Relaxed point defects in In2SbP (I-42d)

Each is one defect in a periodic cell, named by the atoms that it adds and removes. Nearby atoms may have rearranged, and its site needn't be the most stable one. Unless it was free, the lattice is the bulk crystal's, which may come from another functional.

Sn in place of one In atom (In63P32Sb32Sn, charge +1), relaxed in r2SCAN+rVV10:
128
Lattice="0 -12.4157 -12.3229 -12.4157 0 -12.3229 12.4157 0 -12.3229" pbc="T T T"
Sb -0.019 -9.302 -33.849
In -1.571 -11.114 -32.321
Sb 3.106 -9.313 -30.784
P 0.002 -6.209 -30.801
In -4.865 -10.862 -29.263
In -1.337 -7.765 -29.26
In 1.339 -10.865 -29.249
P -6.213 -9.313 -27.715
P 0.001 -9.311 -27.717
P 6.214 -9.312 -27.718
In -7.757 -10.683 -26.189
In -1.555 -10.655 -26.182
In 4.652 -10.649 -26.185
In -4.646 -7.973 -26.185
In 1.562 -7.973 -26.183
In -1.551 -4.45 -26.188
Sb 0.003 -6.209 -24.654
Sb -6.185 -12.414 -24.649
P -9.324 -9.325 -24.621
P -3.098 -9.307 -24.64
P 3.107 -9.313 -24.639
P 9.305 -9.309 -24.634
Sb 6.21 -6.207 -24.64
P 3.118 -3.114 -24.638
Sn -10.696 -10.865 -23.1
In -4.428 -10.864 -23.102
In 1.763 -10.868 -23.105
In 7.957 -10.869 -23.105
In -1.755 -7.753 -23.104
In 4.448 -7.759 -23.103
In -7.956 -7.746 -23.078
In -4.446 -4.663 -23.107
In 1.769 -4.673 -23.11
In -1.771 -1.564 -23.083
P -9.319 -12.403 -21.581
P 3.106 -12.414 -21.562
Sb -6.191 -9.308 -21.568
Sb 0.002 -9.312 -21.57
Sb 6.208 -9.313 -21.563
P -9.307 -6.198 -21.557
P -3.1 -6.206 -21.565
P 3.108 -6.211 -21.561
P 9.316 -6.208 -21.551
Sb 0.007 -3.113 -21.576
Sb 6.208 -3.098 -21.554
In -1.542 -11.071 -20.026
In 4.661 -11.078 -20.024
In -7.748 -11.039 -20.017
In 1.547 -7.55 -20.027
In -10.827 -7.533 -19.996
In -4.651 -7.541 -20.019
In 7.749 -7.549 -20.021
In -7.743 -4.858 -20.018
In -1.548 -4.867 -20.023
In 4.66 -4.871 -20.023
In -4.665 -1.35 -20.024
In 1.526 -1.35 -20.021
P -6.211 -12.412 -18.484
Sb -3.1 -9.312 -18.491
Sb 3.107 -9.311 -18.493
Sb 9.316 -9.305 -18.488
P -6.202 -6.206 -18.477
P 0.004 -6.205 -18.484
P 6.205 -6.208 -18.475
Sb -3.101 -3.103 -18.492
Sb 3.107 -3.099 -18.493
P -6.203 0.001 -18.482
P 0.002 -0.006 -18.467
In 1.342 -10.854 -16.956
In -1.347 -7.754 -16.952
In -7.537 -1.563 -16.95
In -4.862 -10.854 -16.944
In -7.537 -7.756 -16.932
In 4.862 -7.768 -16.942
In -4.858 -4.65 -16.944
In 1.342 -4.652 -16.942
In 7.549 -4.65 -16.941
In -11.063 -4.65 -16.941
In -1.345 -1.567 -16.935
In 4.863 -1.55 -16.943
Sb 3.108 -12.414 -15.427
P -0.001 -9.307 -15.411
Sb -9.309 -6.209 -15.401
Sb -3.102 -6.208 -15.403
Sb 3.105 -6.215 -15.397
Sb 9.311 -6.208 -15.408
P -12.409 -3.098 -15.394
P -6.2 -3.104 -15.4
P 0.004 -3.108 -15.395
P 6.204 -3.103 -15.402
Sb -3.1 0.001 -15.405
Sb 3.105 -0.003 -15.399
In -1.579 -10.616 -13.884
In -4.654 -7.962 -13.86
In 1.53 -7.962 -13.864
In -7.75 -4.452 -13.867
In -1.559 -4.444 -13.863
In 4.649 -4.44 -13.861
In -10.812 -1.78 -13.881
In -4.638 -1.769 -13.867
In 1.555 -1.762 -13.857
In 7.759 -1.763 -13.862
Sb 0.005 -6.196 -12.317
Sb 6.203 -6.213 -12.333
P -3.099 -3.104 -12.312
P 3.105 -3.102 -12.316
P 9.316 -3.103 -12.324
Sb 0.001 0.001 -12.325
Sb 6.205 -0.001 -12.33
In -1.772 -7.736 -10.801
In -4.444 -4.658 -10.779
In 1.764 -4.647 -10.773
In -7.945 -1.551 -10.805
In -1.756 -1.545 -10.78
In 4.445 -1.544 -10.781
Sb 6.208 -3.105 -9.253
Sb 0 -3.101 -9.237
P -3.098 0.001 -9.236
P 9.304 -0.002 -9.243
In -1.543 -4.859 -7.694
In -4.652 -1.334 -7.696
In 1.553 -1.338 -7.701
Sb -3.104 -3.102 -6.158
Sb 3.107 -3.101 -6.167
P 0.003 0.001 -6.159
In -1.333 -1.555 -4.622
Sb -3.098 -0.007 -3.08
Sb -0.012 -0.006 -0.039

Sn in place of one In atom (In23P12Sb12Sn, charge -1), relaxed in HSE06:
48
Lattice="3.1039 -9.3118 -6.1615 3.1039 9.3118 -6.1615 9.3118 -3.1039 6.1615" pbc="T T T"
Sb 6.142 -3.106 -9.294
Sb 6.038 3.092 -9.275
P 9.306 -0.094 -9.235
In 4.623 -4.901 -7.773
In 7.709 -1.403 -7.721
In 4.586 1.315 -7.688
P 6.247 -6.194 -6.292
Sb 9.354 -3.085 -6.195
P 6.185 -0.022 -6.178
P 6.158 6.224 -6.187
P 12.455 -0.042 -6.142
Sb 3.325 -9.077 -5.873
In 7.608 -4.647 -4.695
In 13.825 -4.567 -4.748
In 7.577 1.548 -4.673
In 4.84 -1.588 -4.641
In 11.072 -1.553 -4.601
In 4.837 4.666 -4.631
Sn 5.58 -6.995 -3.869
Sb 9.294 -6.276 -3.108
P 6.181 -3.156 -3.119
P 12.396 -3.155 -3.103
Sb 3.066 -0.073 -3.096
Sb 9.279 -0.027 -3.089
P 6.219 3.092 -3.138
In 4.532 -4.472 -1.589
In 10.841 -4.513 -1.575
In 7.707 -1.792 -1.557
In 4.646 1.725 -1.64
In 10.844 1.744 -1.568
In 7.765 4.436 -1.581
In 7.792 -8.089 -1.532
In 10.948 -10.783 -1.444
In 1.405 -1.648 -1.422
Sb 6.185 -6.231 -0.106
Sb 12.403 -6.25 -0.024
P 9.29 -3.145 -0.041
Sb 6.183 0 -0.032
Sb 12.371 -0.008 0.012
P 9.317 3.105 -0.022
In 10.581 -7.697 1.542
In 7.891 -4.669 1.499
In 4.444 -1.577 1.511
In 10.635 -1.601 1.534
In 7.97 1.535 1.515
P 9.265 -6.153 3.088
Sb 6.209 -3.091 3.074
P 9.26 -0.061 3.057
